Relaxed structures: Pnma CaSnO3(100) on I-42d CuInS2(110)

2 cells of CaSnO3(100) on 2 of CuInS2(110), with [010] along [1-10]; the film is strained by +0.8% and −1.4% in the plane and +0.2% along its normal. The learned potential PET-MAD placed the film on the substrate, for up to three pairs of terminations. DFT then relaxed up to 6 Å on each side of the interface, with the rest of the substrate held and the rest of the film rigid, and the same atoms of each slab alone.

The interface (28 Ca, 24 Cu, 24 In, 84 O, 48 S and 28 Sn atoms), relaxed in r2SCAN+rVV10:
236
Lattice="4.4591 6.3681 0 -9.0945 6.3681 0 0 0 56" pbc="T T F"
S 1.046 3.769 6.945
S -1.272 10.137 6.945
S -1.075 0.843 7.069
S -3.393 7.211 7.069
Cu -0.854 2.984 7.745
In -5.427 5.997 7.677
In 1.35 5.997 7.677
Cu -3.172 9.352 7.745
Cu -4.719 3.312 8.927
Cu 2.058 3.312 8.927
S -2.435 3.916 9.014
S -4.753 10.284 9.014
In -9.027 6.399 9.094
In -2.251 6.399 9.094
S -6.765 7.344 9.234
S 0.012 7.344 9.234
S -5.639 4.064 10.92
S 1.138 4.064 10.92
In -1.183 3.179 11.029
Cu -5.688 6.367 11.029
Cu 1.089 6.367 11.029
In -3.501 9.547 11.029
S -3.504 7.072 11.154
S 3.273 7.072 11.154
S -6.908 7.072 12.866
S -0.131 7.072 12.866
Cu 0 0 12.979
In -4.547 3.184 12.979
In 2.229 3.184 12.979
Cu -2.318 6.368 12.979
S -2.231 4.072 13.091
S -4.549 10.441 13.091
S -1.072 0.888 14.809
S -3.39 7.256 14.809
Cu -1.159 3.184 14.922
In -5.706 6.368 14.922
In 1.071 6.368 14.922
Cu -3.477 9.552 14.922
S 1.028 3.888 15.035
S -1.29 10.256 15.035
S -2.36 3.888 16.753
S -4.678 10.256 16.753
In 0 0 16.866
Cu -4.547 3.184 16.866
Cu 2.23 3.184 16.866
In -2.318 6.368 16.866
S -6.778 7.256 16.978
S -0.001 7.257 16.978
S -5.619 4.072 18.696
S 1.157 4.073 18.696
In -1.159 3.184 18.809
Cu -5.706 6.368 18.809
Cu 1.071 6.368 18.809
In -3.477 9.552 18.809
S -3.519 7.072 18.922
S 3.257 7.072 18.922
S -6.908 7.072 20.64
S -0.131 7.072 20.64
Cu 0 0 20.753
In -4.547 3.184 20.753
In 2.23 3.184 20.753
Cu -2.318 6.368 20.753
S -2.231 4.072 20.865
S -4.549 10.441 20.865
S -1.072 0.888 22.583
S -3.39 7.256 22.583
Cu -1.159 3.184 22.696
In -5.706 6.368 22.696
In 1.071 6.368 22.696
Cu -3.477 9.552 22.696
S 1.028 3.888 22.809
S -1.29 10.256 22.809
S -2.399 3.869 24.485
In -2.325 6.348 24.63
Cu -0.095 9.478 24.603
S -4.663 10.186 24.556
In -4.629 12.657 24.615
Cu 2.231 3.205 24.652
S -6.807 7.281 24.74
S -0.005 7.212 24.793
S -5.74 4.093 26.311
In -1.053 3.091 26.41
S 1.186 4.096 26.5
Cu -5.782 6.369 26.575
S -3.532 6.987 26.717
S 3.203 7.013 26.653
In -3.529 9.449 26.673
Cu 0.94 6.37 26.757
Cu -8.755 6.156 27.942
Cu -1.818 6.319 28.041
In -4.403 3.538 28.242
S -2.017 4.077 28.447
S -6.793 6.986 28.546
S 0.043 7.411 28.645
S -4.649 10.416 28.629
In 1.809 3.115 28.718
O -4.661 4.964 29.823
O 0.136 2.374 29.945
O 1.848 4.864 30.006
O -2.745 8.244 30.145
Ca 2.247 7.324 30.53
Ca -2.341 10.471 30.683
Ca -4.619 7.182 30.761
O -6.261 8.735 30.892
O -1.857 5.522 31.039
Sn -1.247 7.43 31.14
Sn -7.907 7.498 31.106
Sn -3.369 4.244 31.218
O 4.075 6.191 31.249
Sn -5.718 10.641 31.188
Ca 0.006 4.256 31.313
O -0.409 9.269 31.41
O -2.115 2.864 32.02
O -6.694 6.117 32.007
O 0.501 6.704 32.05
O -4.044 10.162 32.228
O 0.54 1.985 32.836
O -4.046 5.213 32.821
O 2.302 4.553 32.867
O -2.123 7.772 32.957
O -5.05 7.803 33.587
Ca -4.554 12.189 33.638
O -0.5 4.583 33.652
Ca -0.111 8.998 33.709
Sn -5.676 5.896 33.847
Sn -1.121 2.655 33.868
Sn 1.091 5.856 33.87
Sn -3.462 9.025 33.855
O 2.679 7.119 34.114
O -1.902 10.359 34.115
Ca -2.343 5.895 34.229
Ca -6.881 9.079 34.24
O -2.741 3.29 35.012
O -7.28 6.505 35.014
O -0.007 7.139 35.057
O -4.574 10.332 35.053
O 0.007 2.39 35.582
O 1.753 4.883 35.582
O -4.54 5.574 35.582
O -2.795 8.068 35.582
Ca 2.145 7.496 36.426
Ca -2.402 10.68 36.426
O -1.814 5.523 36.507
O -6.361 8.707 36.507
Sn -3.414 4.269 36.733
Sn -7.962 7.454 36.733
Sn -1.184 7.454 36.733
Sn -5.731 10.638 36.733
Ca 0.033 4.228 37.037
O 3.991 6.202 36.959
Ca -4.515 7.412 37.037
O -0.556 9.386 36.959
O -2.287 2.965 37.882
O -6.834 6.149 37.882
O 0.427 6.838 37.881
O -4.12 10.022 37.881
O 0.47 2.065 38.43
O 2.217 4.556 38.431
O -4.077 5.249 38.43
O -2.331 7.74 38.431
Ca -0.01 9.003 39.275
Ca -4.558 12.187 39.275
O -0.512 4.609 39.354
O -5.059 7.793 39.354
Sn -1.141 2.678 39.581
Sn -5.688 5.862 39.581
Sn 1.089 5.862 39.58
Sn -3.458 9.046 39.58
O 2.69 7.114 39.806
O -1.857 10.298 39.806
Ca -2.359 5.904 39.886
Ca -6.906 9.088 39.886
O -2.752 3.292 40.73
O -7.299 6.477 40.73
O -0.036 7.166 40.731
O -4.583 10.35 40.731
O 0.007 2.39 41.278
O 1.753 4.883 41.279
O -4.54 5.574 41.278
O -2.795 8.068 41.279
Ca 2.145 7.496 42.123
Ca -2.402 10.68 42.123
O -1.814 5.523 42.203
O -6.361 8.707 42.203
Sn -3.414 4.269 42.429
Sn -7.962 7.454 42.429
Sn -1.184 7.454 42.429
Sn -5.731 10.638 42.429
Ca 0.033 4.228 42.733
O 3.991 6.202 42.655
Ca -4.515 7.412 42.733
O -0.556 9.386 42.655
O -2.287 2.965 43.578
O -6.834 6.149 43.578
O 0.427 6.838 43.577
O -4.12 10.022 43.577
O 0.448 2.079 44.122
O 2.196 4.573 44.122
O -4.099 5.263 44.122
O -2.352 7.757 44.122
Ca -0.04 9.023 44.901
Ca -4.587 12.207 44.901
O -0.497 4.599 45.125
O -5.044 7.783 45.125
Sn -1.159 2.666 45.302
Sn -5.706 5.85 45.302
Sn 1.094 5.882 45.3
Sn -3.453 9.066 45.3
Ca -2.38 5.918 45.57
O 2.682 7.119 45.559
Ca -6.927 9.102 45.57
O -1.866 10.303 45.559
O -2.823 3.385 46.268
O -7.37 6.57 46.268
O -0.153 7.196 46.265
O -4.701 10.38 46.265
O -0.072 2.39 47.072
O 1.723 4.951 47.069
O -4.62 5.574 47.072
O -2.824 8.135 47.069
Sn -3.435 4.167 48.021
O -2.073 5.704 47.968
Sn -7.982 7.351 48.021
Sn -1.095 7.508 48.02
Ca 2.116 7.516 48.049
O -6.621 8.888 47.968
Sn -5.642 10.692 48.02
Ca -2.432 10.7 48.049
Ca -0.217 4.402 48.437
O 3.914 6.256 48.447
Ca -4.765 7.586 48.437
O -0.634 9.44 48.447
O -2.113 3.179 49.069
O -6.66 6.363 49.069
O 0.284 6.599 49.065
O -4.263 9.783 49.065

The strained slab of Pnma CaSnO3(100) alone (28 Ca, 84 O and 28 Sn atoms), relaxed in r2SCAN+rVV10:
140
Lattice="4.4591 6.3681 0 -9.0945 6.3681 0 0 0 32" pbc="T T F"
O -0.2 2.128 6.52
O 1.864 5.079 6.522
O -4.747 5.316 6.523
O -2.68 8.264 6.519
O -1.78 5.435 7.147
Ca 2.36 7.28 7.133
O -6.327 8.618 7.147
Ca -2.187 10.465 7.133
Ca 0.026 4.167 7.524
Ca -4.517 7.356 7.524
Sn -3.426 4.329 7.564
Sn -1.302 7.36 7.564
Sn -7.973 7.511 7.564
O -0.318 9.157 7.604
Sn -5.851 10.543 7.564
O -4.866 12.339 7.603
O -2.242 2.922 8.511
O -6.792 6.104 8.513
O 0.424 6.731 8.513
O -4.124 9.911 8.511
O 0.511 1.918 9.317
O 2.309 4.485 9.318
O -4.036 5.099 9.319
O -2.241 7.668 9.316
O -0.53 4.56 10.02
O -5.078 7.743 10.02
Ca -0.014 8.944 10.006
Ca -4.561 12.127 10.006
Sn -1.151 2.646 10.277
Sn -5.699 5.83 10.278
Sn 1.056 5.797 10.278
Sn -3.492 8.981 10.278
O 2.644 7.082 10.454
O -1.904 10.266 10.454
Ca -2.361 5.841 10.684
Ca -6.909 9.025 10.684
O -2.757 3.232 11.459
O -7.304 6.416 11.459
O -0.044 7.106 11.458
O -4.591 10.29 11.458
O -0.022 2.345 12.001
O 1.724 4.839 12.002
O -4.569 5.529 12.001
O -2.823 8.023 12.002
Ca 2.116 7.452 12.846
Ca -2.431 10.636 12.846
O -1.843 5.479 12.927
O -6.39 8.663 12.927
Sn -3.443 4.225 13.153
Sn -7.99 7.409 13.153
Sn -1.212 7.41 13.152
Sn -5.76 10.594 13.152
O 3.962 6.157 13.378
O -0.585 9.341 13.378
Ca 0.004 4.183 13.456
Ca -4.543 7.367 13.456
O -2.316 2.921 14.302
O -6.863 6.105 14.302
O 0.399 6.794 14.3
O -4.148 9.978 14.3
O 0.442 2.021 14.849
O 2.188 4.512 14.85
O -4.105 5.205 14.849
O -2.359 7.696 14.85
Ca -0.039 8.959 15.695
Ca -4.586 12.143 15.695
O -0.541 4.565 15.774
O -5.088 7.749 15.774
Sn -1.169 2.634 16
Sn -5.717 5.817 16
Sn 1.06 5.817 15.999
Sn -3.487 9.002 15.999
O 2.662 7.07 16.226
O -1.886 10.254 16.226
Ca -2.387 5.86 16.305
Ca -6.935 9.044 16.305
O -2.781 3.248 17.149
O -7.328 6.432 17.149
O -0.065 7.122 17.15
O -4.612 10.306 17.15
O -0.022 2.345 17.698
O 1.724 4.839 17.698
O -4.569 5.529 17.698
O -2.823 8.023 17.698
Ca 2.116 7.452 18.542
Ca -2.431 10.636 18.542
O -1.843 5.479 18.623
O -6.39 8.663 18.623
Sn -3.443 4.225 18.849
Sn -7.99 7.409 18.849
Sn -1.212 7.41 18.848
Sn -5.76 10.594 18.848
O 3.962 6.157 19.074
O -0.585 9.341 19.074
Ca 0.004 4.183 19.152
Ca -4.543 7.367 19.152
O -2.316 2.921 19.998
O -6.863 6.105 19.998
O 0.399 6.794 19.997
O -4.148 9.978 19.997
O 0.42 2.035 20.541
O 2.167 4.529 20.541
O -4.128 5.219 20.541
O -2.38 7.713 20.541
Ca -0.068 8.979 21.32
Ca -4.616 12.163 21.32
O -0.525 4.555 21.544
O -5.073 7.739 21.544
Sn -1.187 2.621 21.721
Sn -5.735 5.805 21.721
Sn 1.066 5.838 21.72
Sn -3.482 9.022 21.72
Ca -2.409 5.874 21.99
O 2.653 7.075 21.978
Ca -6.956 9.058 21.99
O -1.894 10.259 21.978
O -2.851 3.341 22.688
O -7.399 6.525 22.688
O -0.182 7.152 22.685
O -4.729 10.336 22.685
O -0.101 2.346 23.491
O 1.694 4.907 23.488
O -4.648 5.53 23.491
O -2.853 8.091 23.488
Sn -3.463 4.123 24.441
O -2.102 5.66 24.388
Sn -8.01 7.307 24.441
Sn -1.123 7.464 24.439
O -6.649 8.844 24.388
Sn -5.671 10.648 24.439
Ca 2.087 7.472 24.468
Ca -2.46 10.656 24.468
Ca -0.246 4.358 24.857
O 3.885 6.212 24.866
Ca -4.793 7.542 24.857
O -0.662 9.396 24.866
O -2.142 3.135 25.488
O -6.689 6.319 25.488
O 0.256 6.555 25.484
O -4.292 9.739 25.484
